Relaxed structures: amorphous Nb0.8Zr0.2O2.4 on 4H-SiC

The learned potential PET-MAD made the insulator by melting and quenching. DFT then relaxed each cell, the stacks only partly.

A periodic stack with two interfaces, and hydrogen caps where the channel is cut (C120H24Nb20O72Si120Zr5), relaxed in r2SCAN:
361
Lattice="9.2284 5.328 0 -9.2284 5.328 0 0 0 45.245" pbc="T T T"
Si 1.541 2.671 0.043
Si -3.098 5.306 0.047
Si -0.001 5.312 0.036
Si -1.546 7.936 0.036
Si 4.606 7.983 0.07
C -1.526 9.758 0.536
C -0.026 1.785 0.576
C 3.079 1.779 0.63
C -4.642 4.436 0.65
C -1.548 4.43 0.613
C 4.604 4.415 0.597
C -3.097 7.093 0.634
C 3.049 7.085 0.588
C 1.533 9.762 0.584
C 1.528 4.432 0.657
C -0.001 7.088 0.661
C 6.138 7.084 0.663
Si -0.009 1.776 2.49
Si -4.622 4.441 2.525
Si -1.539 4.435 2.51
Si 1.537 4.438 2.529
Si 4.611 4.431 2.501
Si -6.147 7.106 2.514
Si -3.084 7.104 2.519
Si 0.002 7.101 2.53
Si 3.068 7.099 2.505
Si 6.153 7.099 2.525
Si -1.531 9.769 2.481
Si 1.537 9.766 2.494
C -1.538 0.888 3.142
C 1.538 0.888 3.142
C -6.152 3.552 3.142
C -3.076 3.552 3.142
C 0 3.552 3.142
C 3.076 3.552 3.142
C 6.152 3.552 3.142
C -4.614 6.216 3.142
C -1.538 6.216 3.142
C 1.538 6.216 3.142
C 4.614 6.216 3.142
C 0 8.88 3.142
Si -1.538 0.888 5.036
Si 1.538 0.888 5.036
Si -6.152 3.552 5.036
Si -3.076 3.552 5.036
Si 0 3.552 5.036
Si 3.076 3.552 5.036
Si 6.152 3.552 5.036
Si -4.614 6.216 5.036
Si -1.538 6.216 5.036
Si 1.538 6.216 5.036
Si 4.614 6.216 5.036
Si 0 8.88 5.036
C -3.076 1.776 5.666
C 0 1.776 5.666
C 3.076 1.776 5.666
C -7.69 4.44 5.666
C -4.614 4.44 5.666
C -1.538 4.44 5.666
C 1.538 4.44 5.666
C 4.614 4.44 5.666
C 7.69 4.44 5.666
C -3.076 7.104 5.666
C 0 7.104 5.666
C 3.076 7.104 5.666
Si -3.076 1.776 7.554
Si 0 1.776 7.554
Si 3.076 1.776 7.554
Si -7.69 4.44 7.554
Si -4.614 4.44 7.554
Si -1.538 4.44 7.554
Si 1.538 4.44 7.554
Si 4.614 4.44 7.554
Si 7.69 4.44 7.554
Si -3.076 7.104 7.554
Si 0 7.104 7.554
Si 3.076 7.104 7.554
C 0 0 8.178
C -4.614 2.664 8.178
C -1.538 2.664 8.178
C 1.538 2.664 8.178
C 4.614 2.664 8.178
C -6.152 5.328 8.178
C -3.076 5.328 8.178
C 0 5.328 8.178
C 3.076 5.328 8.178
C 6.152 5.328 8.178
C -1.538 7.992 8.178
C 1.538 7.992 8.178
Si 0 0 10.071
Si -4.614 2.664 10.071
Si -1.538 2.664 10.071
Si 1.538 2.664 10.071
Si 4.614 2.664 10.071
Si -6.152 5.328 10.071
Si -3.076 5.328 10.071
Si 0 5.328 10.071
Si 3.076 5.328 10.071
Si 6.152 5.328 10.071
Si -1.538 7.992 10.071
Si 1.538 7.992 10.071
C -3.076 1.776 10.702
C 0 1.776 10.702
C 3.076 1.776 10.702
C -7.69 4.44 10.702
C -4.614 4.44 10.702
C -1.538 4.44 10.702
C 1.538 4.44 10.702
C 4.614 4.44 10.702
C 7.69 4.44 10.702
C -3.076 7.104 10.702
C 0 7.104 10.702
C 3.076 7.104 10.702
H -3.076 1.776 11.772
H 0 1.776 11.772
H 3.076 1.776 11.772
H -7.69 4.44 11.772
H -4.614 4.44 11.772
H -1.538 4.44 11.772
H 1.538 4.44 11.772
H 4.614 4.44 11.772
H 7.69 4.44 11.772
H -3.076 7.104 11.772
H 0 7.104 11.772
H 3.076 7.104 11.772
H -3.076 1.776 15.632
H 0 1.776 15.632
H 3.076 1.776 15.632
H -7.69 4.44 15.632
H -4.614 4.44 15.632
H -1.538 4.44 15.632
H 1.538 4.44 15.632
H 4.614 4.44 15.632
H 7.69 4.44 15.632
H -3.076 7.104 15.632
H 0 7.104 15.632
H 3.076 7.104 15.632
C -3.076 1.776 16.702
C 0 1.776 16.702
C 3.076 1.776 16.702
C -7.69 4.44 16.702
C -4.614 4.44 16.702
C -1.538 4.44 16.702
C 1.538 4.44 16.702
C 4.614 4.44 16.702
C 7.69 4.44 16.702
C -3.076 7.104 16.702
C 0 7.104 16.702
C 3.076 7.104 16.702
Si 0 0 17.333
Si -4.614 2.664 17.333
Si -1.538 2.664 17.333
Si 1.538 2.664 17.333
Si 4.614 2.664 17.333
Si -6.152 5.328 17.333
Si -3.076 5.328 17.333
Si 0 5.328 17.333
Si 3.076 5.328 17.333
Si 6.152 5.328 17.333
Si -1.538 7.992 17.333
Si 1.538 7.992 17.333
C 0 0 19.227
C -4.614 2.664 19.227
C -1.538 2.664 19.227
C 1.538 2.664 19.227
C 4.614 2.664 19.227
C -6.152 5.328 19.227
C -3.076 5.328 19.227
C 0 5.328 19.227
C 3.076 5.328 19.227
C 6.152 5.328 19.227
C -1.538 7.992 19.227
C 1.538 7.992 19.227
Si -3.076 1.776 19.85
Si 0 1.776 19.85
Si 3.076 1.776 19.85
Si -7.69 4.44 19.85
Si -4.614 4.44 19.85
Si -1.538 4.44 19.85
Si 1.538 4.44 19.85
Si 4.614 4.44 19.85
Si 7.69 4.44 19.85
Si -3.076 7.104 19.85
Si 0 7.104 19.85
Si 3.076 7.104 19.85
C -3.076 1.776 21.738
C 0 1.776 21.738
C 3.076 1.776 21.738
C -7.69 4.44 21.738
C -4.614 4.44 21.738
C -1.538 4.44 21.738
C 1.538 4.44 21.738
C 4.614 4.44 21.738
C 7.69 4.44 21.738
C -3.076 7.104 21.738
C 0 7.104 21.738
C 3.076 7.104 21.738
Si -1.538 0.888 22.369
Si 1.538 0.888 22.369
Si -6.152 3.552 22.369
Si -3.076 3.552 22.369
Si 0 3.552 22.369
Si 3.076 3.552 22.369
Si 6.152 3.552 22.369
Si -4.614 6.216 22.369
Si -1.538 6.216 22.369
Si 1.538 6.216 22.369
Si 4.614 6.216 22.369
Si 0 8.88 22.369
C -1.538 0.888 24.262
C 1.538 0.888 24.262
C -6.152 3.552 24.262
C -3.076 3.552 24.262
C 0 3.552 24.262
C 3.076 3.552 24.262
C 6.152 3.552 24.262
C -4.614 6.216 24.262
C -1.538 6.216 24.262
C 1.538 6.216 24.262
C 4.614 6.216 24.262
C 0 8.88 24.262
Si -3.072 1.777 24.907
Si 0.004 1.779 24.91
Si -7.69 4.444 24.89
Si -4.616 4.444 24.886
Si -1.535 4.436 24.916
Si 1.54 4.44 24.863
Si 4.626 4.441 24.897
Si -6.149 7.101 24.913
Si -3.081 7.103 24.875
Si 0 7.1 24.896
Si 3.079 7.112 24.887
Si -1.536 9.762 24.895
C 1.563 4.448 26.71
C -3.088 7.101 26.745
C -3.06 1.789 26.8
C 0.022 1.788 26.819
C -7.689 4.452 26.77
C -4.612 4.454 26.769
C 4.653 4.458 26.802
C -6.136 7.103 26.84
C 0.002 7.09 26.79
C 3.088 7.133 26.779
C -1.526 9.748 26.783
C -1.523 4.439 26.858
Si 3.097 5.349 27.305
Si -4.595 2.687 27.399
Si 1.57 2.706 27.414
Si 4.633 2.69 27.418
Si -6.157 5.308 27.447
Si -3.084 5.337 27.364
Si 0.057 5.317 27.416
Si -1.549 7.96 27.385
Si 1.527 8.002 27.397
Si 0 10.649 27.389
Si -1.521 2.649 27.482
Si 6.205 5.349 27.455
O 3.054 5.358 28.941
O -4.564 2.866 29.033
O 1.681 2.949 29.043
O 0.286 5.207 29.042
O -1.758 7.761 29.012
O 1.446 8.095 29.008
O -1.467 2.517 29.124
O -6.188 5.14 29.092
O -3.218 5.418 29.063
O 6.436 5.436 29.06
O -4.469 8.036 29.079
O -0.037 10.629 29.052
Nb 1.811 4.584 30.1
Nb -3.188 7.068 30.138
Zr 1.335 9.555 30.345
Zr -1.491 0.965 30.359
Nb -4.675 4.192 30.423
O -4.503 6.038 31.193
O 3.492 4.906 31.344
O 1.093 5.958 31.331
O 0.5 0.55 31.441
O -6.174 3.759 31.359
O -3.3 3.544 31.493
O 0.08 8.531 31.491
O 1.528 3.283 31.616
O -2.004 7.021 31.578
O 6.31 5.452 31.669
O -1.061 2.318 32.247
Nb -0.18 6.84 32.257
O 5.046 2.921 32.599
Nb 4.818 4.876 32.551
Nb 0.82 2.021 32.651
O -0.919 5.192 33.086
Zr -2.264 3.803 33.197
O -6.596 6.503 33.331
Nb -4.779 6.696 33.522
O -3.829 5.134 33.708
O 4.554 6.504 33.657
O 0.653 7.485 33.928
O 3.064 4.35 34.286
O 0.665 2.831 34.41
O 6.154 4.659 34.36
O -2.447 2.454 34.818
Nb 5.576 6.481 35.205
O -4.48 7.443 35.337
O -1.844 6.993 35.373
Nb 1.797 4.003 35.467
Nb 0.053 7.19 35.631
O 0.401 5.342 35.724
Nb -2.533 8.776 35.774
O -0.768 9.111 36.015
O 4.282 7.443 36.29
O 2.384 2.531 36.597
O 5.925 5.206 36.723
O 2.659 5.23 36.981
O 1.375 7.567 36.984
Nb -5.176 7.432 37.321
O -3.224 8.172 37.508
Nb 3.083 6.911 37.596
O -5.348 5.848 38.194
O 3.979 3.367 38.695
O -3.482 3.984 38.724
Nb 5.545 4.549 38.722
O 7.544 4.971 38.841
O 4.502 6.036 38.782
O 3.158 8.347 39.053
Nb -4.913 4.393 39.546
O 5.92 4.264 40.619
Nb 8.034 5.068 40.605
O -8.643 5.544 40.672
O -5.816 5.93 41.117
O -3.103 6.745 41.204
O -1.971 1.29 41.28
O 2.981 4.085 41.295
O 0.665 5.907 41.322
O -0.611 8.593 41.294
O 0.658 2.836 41.441
O -3.971 4.023 41.377
O 4.658 6.529 41.584
Zr 1.557 1.026 42.248
Nb 1.382 4.305 42.2
Nb -3.339 2.418 42.266
Zr 4.664 4.651 42.251
Nb -4.274 6.141 42.315
Nb -0.056 7.275 42.455
O 0.227 0.154 43.513
O -4.539 7.912 43.486
O -1.867 2.693 43.578
O 1.623 2.725 43.642
O 2.995 5.13 43.591
O 0.115 5.353 43.633
O 6.026 5.356 43.607
O -6.164 5.519 43.596
O 1.321 7.934 43.558
O -4.563 2.674 43.697
O -3.191 5.32 43.667
O -1.48 7.669 43.656
Si 0.025 0.021 45.145
Si -1.602 2.659 45.198
Si -6.161 5.341 45.23
Si 3.05 5.293 45.233
Si 6.135 5.326 45.238
Si -4.614 7.967 45.193
Si 1.507 7.983 45.239

A periodic stack with two interfaces, and hydrogen caps where the channel is cut (C120H24Nb20O72Si120Zr5), relaxed in r2SCAN:
361
Lattice="9.2284 5.328 0 -9.2284 5.328 0 0 0 49.4734" pbc="T T T"
Si 1.543 2.629 0.013
Si -1.542 2.683 0.016
Si -6.166 5.299 0.008
Si -3.064 5.326 0.009
Si -1.539 8.006 0.005
Si 4.582 7.983 0.01
Si -9.218 5.328 0.073
Si 1.526 8.012 0.064
C -3.087 1.786 0.608
C -0.008 1.785 0.643
C -4.611 4.433 0.611
C 1.55 4.417 0.599
C 4.649 4.428 0.601
C -1.502 4.461 0.58
C -6.135 7.086 0.611
C -3.071 7.099 0.635
C -0.003 7.111 0.623
C 3.064 7.071 0.619
C -1.528 9.771 0.637
C -7.69 4.447 0.69
Si -0.001 1.78 2.523
Si -7.691 4.442 2.542
Si -4.614 4.44 2.509
Si -1.527 4.446 2.495
Si 1.538 4.435 2.499
Si 4.623 4.436 2.499
Si -6.146 7.099 2.507
Si -3.078 7.104 2.513
Si -0.003 7.103 2.51
Si 3.074 7.093 2.51
Si 6.147 7.104 2.506
Si -1.538 9.766 2.519
C -1.538 0.888 3.142
C 1.538 0.888 3.142
C -6.152 3.552 3.142
C -3.076 3.552 3.142
C 0 3.552 3.142
C 3.076 3.552 3.142
C 6.152 3.552 3.142
C -4.614 6.216 3.142
C -1.538 6.216 3.142
C 1.538 6.216 3.142
C 4.614 6.216 3.142
C 0 8.88 3.142
Si -1.538 0.888 5.036
Si 1.538 0.888 5.036
Si -6.152 3.552 5.036
Si -3.076 3.552 5.036
Si 0 3.552 5.036
Si 3.076 3.552 5.036
Si 6.152 3.552 5.036
Si -4.614 6.216 5.036
Si -1.538 6.216 5.036
Si 1.538 6.216 5.036
Si 4.614 6.216 5.036
Si 0 8.88 5.036
C -3.076 1.776 5.666
C 0 1.776 5.666
C 3.076 1.776 5.666
C -7.69 4.44 5.666
C -4.614 4.44 5.666
C -1.538 4.44 5.666
C 1.538 4.44 5.666
C 4.614 4.44 5.666
C 7.69 4.44 5.666
C -3.076 7.104 5.666
C 0 7.104 5.666
C 3.076 7.104 5.666
Si -3.076 1.776 7.554
Si 0 1.776 7.554
Si 3.076 1.776 7.554
Si -7.69 4.44 7.554
Si -4.614 4.44 7.554
Si -1.538 4.44 7.554
Si 1.538 4.44 7.554
Si 4.614 4.44 7.554
Si 7.69 4.44 7.554
Si -3.076 7.104 7.554
Si 0 7.104 7.554
Si 3.076 7.104 7.554
C 0 0 8.178
C -4.614 2.664 8.178
C -1.538 2.664 8.178
C 1.538 2.664 8.178
C 4.614 2.664 8.178
C -6.152 5.328 8.178
C -3.076 5.328 8.178
C 0 5.328 8.178
C 3.076 5.328 8.178
C 6.152 5.328 8.178
C -1.538 7.992 8.178
C 1.538 7.992 8.178
Si 0 0 10.071
Si -4.614 2.664 10.071
Si -1.538 2.664 10.071
Si 1.538 2.664 10.071
Si 4.614 2.664 10.071
Si -6.152 5.328 10.071
Si -3.076 5.328 10.071
Si 0 5.328 10.071
Si 3.076 5.328 10.071
Si 6.152 5.328 10.071
Si -1.538 7.992 10.071
Si 1.538 7.992 10.071
C -3.076 1.776 10.702
C 0 1.776 10.702
C 3.076 1.776 10.702
C -7.69 4.44 10.702
C -4.614 4.44 10.702
C -1.538 4.44 10.702
C 1.538 4.44 10.702
C 4.614 4.44 10.702
C 7.69 4.44 10.702
C -3.076 7.104 10.702
C 0 7.104 10.702
C 3.076 7.104 10.702
H -3.076 1.776 11.772
H 0 1.776 11.772
H 3.076 1.776 11.772
H -7.69 4.44 11.772
H -4.614 4.44 11.772
H -1.538 4.44 11.772
H 1.538 4.44 11.772
H 4.614 4.44 11.772
H 7.69 4.44 11.772
H -3.076 7.104 11.772
H 0 7.104 11.772
H 3.076 7.104 11.772
H -3.076 1.776 15.632
H 0 1.776 15.632
H 3.076 1.776 15.632
H -7.69 4.44 15.632
H -4.614 4.44 15.632
H -1.538 4.44 15.632
H 1.538 4.44 15.632
H 4.614 4.44 15.632
H 7.69 4.44 15.632
H -3.076 7.104 15.632
H 0 7.104 15.632
H 3.076 7.104 15.632
C -3.076 1.776 16.702
C 0 1.776 16.702
C 3.076 1.776 16.702
C -7.69 4.44 16.702
C -4.614 4.44 16.702
C -1.538 4.44 16.702
C 1.538 4.44 16.702
C 4.614 4.44 16.702
C 7.69 4.44 16.702
C -3.076 7.104 16.702
C 0 7.104 16.702
C 3.076 7.104 16.702
Si 0 0 17.333
Si -4.614 2.664 17.333
Si -1.538 2.664 17.333
Si 1.538 2.664 17.333
Si 4.614 2.664 17.333
Si -6.152 5.328 17.333
Si -3.076 5.328 17.333
Si 0 5.328 17.333
Si 3.076 5.328 17.333
Si 6.152 5.328 17.333
Si -1.538 7.992 17.333
Si 1.538 7.992 17.333
C 0 0 19.227
C -4.614 2.664 19.227
C -1.538 2.664 19.227
C 1.538 2.664 19.227
C 4.614 2.664 19.227
C -6.152 5.328 19.227
C -3.076 5.328 19.227
C 0 5.328 19.227
C 3.076 5.328 19.227
C 6.152 5.328 19.227
C -1.538 7.992 19.227
C 1.538 7.992 19.227
Si -3.076 1.776 19.85
Si 0 1.776 19.85
Si 3.076 1.776 19.85
Si -7.69 4.44 19.85
Si -4.614 4.44 19.85
Si -1.538 4.44 19.85
Si 1.538 4.44 19.85
Si 4.614 4.44 19.85
Si 7.69 4.44 19.85
Si -3.076 7.104 19.85
Si 0 7.104 19.85
Si 3.076 7.104 19.85
C -3.076 1.776 21.738
C 0 1.776 21.738
C 3.076 1.776 21.738
C -7.69 4.44 21.738
C -4.614 4.44 21.738
C -1.538 4.44 21.738
C 1.538 4.44 21.738
C 4.614 4.44 21.738
C 7.69 4.44 21.738
C -3.076 7.104 21.738
C 0 7.104 21.738
C 3.076 7.104 21.738
Si -1.538 0.888 22.369
Si 1.538 0.888 22.369
Si -6.152 3.552 22.369
Si -3.076 3.552 22.369
Si 0 3.552 22.369
Si 3.076 3.552 22.369
Si 6.152 3.552 22.369
Si -4.614 6.216 22.369
Si -1.538 6.216 22.369
Si 1.538 6.216 22.369
Si 4.614 6.216 22.369
Si 0 8.88 22.369
C -1.538 0.888 24.262
C 1.538 0.888 24.262
C -6.152 3.552 24.262
C -3.076 3.552 24.262
C 0 3.552 24.262
C 3.076 3.552 24.262
C 6.152 3.552 24.262
C -4.614 6.216 24.262
C -1.538 6.216 24.262
C 1.538 6.216 24.262
C 4.614 6.216 24.262
C 0 8.88 24.262
Si -0.001 1.776 24.886
Si 3.075 1.777 24.887
Si -7.687 4.44 24.905
Si -4.619 4.441 24.879
Si -1.538 4.439 24.896
Si 1.54 4.437 24.909
Si 4.611 4.439 24.877
Si -3.078 7.106 24.904
Si 0.001 7.104 24.872
Si 3.076 7.104 24.881
Si 6.149 7.103 24.903
Si -1.539 9.766 24.89
C 4.604 4.441 26.746
C 0.004 7.103 26.735
C -0.011 1.776 26.757
C 3.07 1.785 26.769
C -7.686 4.441 26.825
C -4.63 4.449 26.75
C -1.544 4.443 26.792
C 1.543 4.434 26.837
C -3.084 7.112 26.829
C 3.072 7.111 26.76
C 6.136 7.103 26.818
C -1.545 9.761 26.78
Si 1.521 2.635 27.405
Si -4.638 2.689 27.383
Si -1.543 2.666 27.414
Si 4.589 2.687 27.4
Si -3.097 5.314 27.391
Si -0.007 5.339 27.395
Si 3.098 5.348 27.4
Si 6.136 5.303 27.388
Si 9.213 5.328 27.399
Si -6.142 5.355 27.416
Si -1.514 7.986 27.388
Si 1.531 7.975 27.379
O -0.07 0.048 29.023
O -1.492 2.62 29.04
O -4.789 2.82 29.035
O 6.033 5.14 29.024
O -3.239 5.201 29.017
O -0.012 5.481 29.027
O 3.271 5.484 29.04
O 1.522 7.805 29.037
O -1.323 7.901 29.025
O 1.494 2.444 29.06
O 4.443 2.811 29.052
O -6.026 5.501 29.063
Nb -0.139 6.99 30.233
Zr -0.352 1.544 30.259
Nb 2.932 1.803 30.416
Nb -4.393 4.491 30.38
Nb 4.831 4.46 30.371
Nb 3.047 7.13 30.379
O -5.868 3.434 31.194
O 3.333 3.454 31.173
O 4.399 6.099 31.229
O 1.516 6.486 31.191
O -4.909 6.101 31.264
O 1.436 1.337 31.417
O -1.328 6.006 31.351
O -3.069 3.923 31.48
O 6.09 3.913 31.595
O -0.237 8.476 31.564
O 8.078 5.812 31.774
O -0.581 2.996 32.097
Nb -1.469 4.596 32.558
Nb -1.499 9.221 32.672
Zr -0.054 1.348 33.425
O -2.055 7.795 33.718
O -0.011 5.24 33.756
O -2.662 4.861 33.945
O 1.795 1.177 34.073
O 8.416 4.957 34.09
O 4.543 2.728 34.595
O -0.53 2.708 34.918
Zr -3.281 6.56 34.855
Nb 3.062 1.851 35.256
O 2.1 3.781 35.267
Nb 0.388 4.298 35.329
O -5.089 5.698 35.383
O -2.714 6.554 36.721
O 0.147 5.2 36.962
O 2.693 1.976 37.186
O 1.949 7.385 38.161
Nb 3.162 3.027 38.638
O 2.247 4.581 38.625
Nb 0.867 6.166 38.618
Zr -2.694 7.082 38.571
O 5.029 3.151 38.655
O -0.801 7.198 38.808
O -3.246 5.814 40.04
O 2.66 2.061 40.145
O 0.853 5.954 40.602
Nb -3.058 5.998 41.894
Nb 3.131 2.342 42.017
O -4.201 7.622 41.979
O -1.531 4.684 42.114
Nb -0.107 5.885 42.217
O -1.473 7.182 42.178
O 2.444 3.859 42.46
O -4.286 5.07 42.911
O -6.593 6.291 43.191
O 0.739 5.968 43.817
Nb -5.355 5.6 44.57
O -3.916 6.645 45.023
O -3.012 1.776 45.432
O -4.893 3.999 45.41
O 4.544 4.131 45.393
O -7.255 4.705 45.538
O -0.178 1.249 45.627
O -1.061 6.246 45.632
O 2.899 1.754 45.732
O 1.594 4.228 45.693
O 2.232 7.122 45.736
Nb 0.79 5.849 45.905
Nb 3.358 3.621 46.508
Nb 1.352 0.858 46.601
Nb -1.911 1.265 46.613
Zr -2.659 6.843 46.635
Nb 2.987 8.597 46.653
O 1.612 2.447 47.842
O -1.611 2.681 47.841
O 3.186 5.066 47.827
O -6.323 5.161 47.834
O -3.053 5.388 47.845
O 6.326 5.438 47.816
O 0.291 5.525 47.783
O -4.561 7.944 47.783
O 4.358 8.023 47.84
O 0.064 0.113 47.902
O -1.635 8.031 47.853
O 1.579 8.158 47.92
Si 0.06 5.359 49.405
Si 3.1 5.28 49.451
Si 6.185 5.333 49.452
Si -4.593 7.972 49.45
